Relaxed structures: I41/amd TiO2(101) on Fdd2 Au2O3(010)

1 cell of TiO2(101) on 1 of Au2O3(010), with [010] along [001]; the film is strained by +2.9% and +1.6% in the plane and −1.8% along its normal. The learned potential PET-MAD placed the film on the substrate, for up to three pairs of terminations. DFT then relaxed up to 6 Å on each side of the interface, with the rest of the substrate held and the rest of the film rigid, and the same atoms of each slab alone.

The interface (14 Au, 45 O and 12 Ti atoms), relaxed in r2SCAN+rVV10:
71
Lattice="3.8468 0 0 -1.9234 5.271 0 0 0 56" pbc="T T F"
O -0.831 2.662 6.99
Au 0.563 1.391 7.505
O -0.004 5.267 7.771
Au -1.159 3.848 8.509
O 1.327 2.453 9.131
O -1.467 5.088 10.145
Au 1.875 1.235 10.629
O -0.716 2.629 11.217
Au 1.897 4.037 11.79
O 2.405 0.192 12.265
O 1.444 2.827 13.364
Au 2.864 1.401 13.835
O 0.26 0 14.423
Au 0.94 3.87 15.01
O -0.48 2.444 15.481
O 0.482 5.079 16.58
Au -0.021 1.234 17.05
O 1.222 2.635 17.638
Au -0.022 4.037 18.226
O 0.482 0.192 18.696
O -0.48 2.827 19.795
Au 0.94 1.401 20.266
O 2.184 0 20.853
Au -0.983 3.87 21.441
O 1.444 2.444 21.912
O -1.442 5.079 23.011
Au 1.901 1.236 23.479
O -0.711 2.638 24.057
Au 1.9 4.035 24.644
O 2.416 0.202 25.12
O 1.43 2.817 26.203
Au 2.877 1.401 26.694
O -1.631 5.261 27.203
Au 0.998 3.875 27.846
O -0.423 2.414 28.345
O 0.945 5.004 29.513
Ti 3.129 1.626 30.162
O 1.255 2.014 30.322
O -0.711 3.433 30.94
Ti 1.23 3.865 31.048
O 3.255 0.521 31.75
O 1.212 3.646 32.925
Ti 3.199 0.27 33.654
O 1.278 0.643 33.809
O -0.652 2.123 34.301
Ti 1.281 2.506 34.462
O 1.282 4.391 35.22
O 1.283 2.214 36.354
Ti 1.285 4.098 37.111
O -0.642 4.481 37.259
O 3.205 0.685 37.769
Ti 1.281 1.066 37.915
O 1.282 2.951 38.673
O 1.283 0.774 39.807
Ti 1.285 2.658 40.563
O -0.642 3.04 40.711
O 1.282 4.516 41.222
Ti -0.643 4.897 41.368
O 1.282 1.51 42.125
O -0.64 4.605 43.26
Ti 1.285 1.218 44.016
O 3.204 1.6 44.164
O 1.281 3.089 44.618
Ti -0.638 3.496 44.757
O 1.281 0.031 45.593
O -0.642 3.056 46.633
Ti -0.646 4.949 47.612
O 3.205 0.065 47.686
Ti -0.642 2.079 48.115
O 1.282 1.56 48.283
O -0.644 3.682 48.986

The slab of Fdd2 Au2O3(010) alone (14 Au and 21 O atoms), relaxed in r2SCAN+rVV10:
35
Lattice="3.8468 0 0 -1.9234 5.271 0 0 0 34.56" pbc="T T F"
O -0.831 2.662 6.631
Au 0.563 1.391 7.145
O -0.004 5.267 7.411
Au -1.159 3.848 8.149
O 1.327 2.453 8.771
O -1.467 5.088 9.786
Au 1.875 1.235 10.269
O -0.716 2.629 10.857
Au 1.897 4.037 11.43
O 2.405 0.192 11.906
O 1.444 2.827 13.004
Au 2.864 1.401 13.475
O 0.26 0 14.063
Au 0.94 3.87 14.65
O -0.48 2.444 15.121
O 0.482 5.079 16.22
Au -0.021 1.234 16.691
O 1.222 2.635 17.278
Au -0.022 4.037 17.866
O 0.482 0.192 18.337
O -0.48 2.827 19.435
Au 0.94 1.401 19.906
O 2.184 0 20.494
Au -0.983 3.87 21.081
O 1.444 2.444 21.552
O -1.442 5.079 22.651
Au 1.889 1.235 23.124
O -0.733 2.649 23.694
Au 1.866 4.041 24.278
O 2.386 0.193 24.766
O 1.339 2.803 25.775
Au 2.705 1.437 26.389
O 0.03 0.006 27.054
Au 0.605 3.886 27.404
O -0.781 2.589 27.906

The strained slab of I41/amd TiO2(101) alone (24 O and 12 Ti atoms), relaxed in r2SCAN+rVV10:
36
Lattice="3.8468 0 0 -1.9234 5.271 0 0 0 33.6" pbc="T T F"
O 3.24 0.015 7.053
O 1.317 2.148 7.753
Ti 3.24 1.619 7.909
O -0.606 3.634 8.352
Ti 1.314 4.016 8.431
O 3.239 0.657 9.401
O 1.319 3.674 10.443
Ti 3.247 0.201 11.277
O 1.318 0.612 11.413
O -0.605 2.111 11.891
Ti 1.316 2.476 12.02
O 1.317 4.361 12.777
O 1.318 2.184 13.912
Ti 1.32 4.068 14.668
O -0.607 4.45 14.816
O 3.24 0.655 15.327
Ti 1.316 1.036 15.473
O 1.316 2.921 16.23
O 1.318 0.744 17.364
Ti 1.32 2.628 18.121
O -0.607 3.01 18.269
O 1.317 4.486 18.779
Ti -0.608 4.867 18.925
O 1.317 1.48 19.683
O -0.605 4.575 20.817
Ti 1.32 1.188 21.574
O 3.239 1.57 21.722
O 1.316 3.059 22.175
Ti -0.603 3.466 22.315
O 1.316 0.001 23.15
O -0.607 3.026 24.19
O 3.24 0.035 25.243
Ti -0.611 4.919 25.17
Ti -0.607 2.049 25.673
O 1.317 1.53 25.841
O -0.609 3.652 26.544
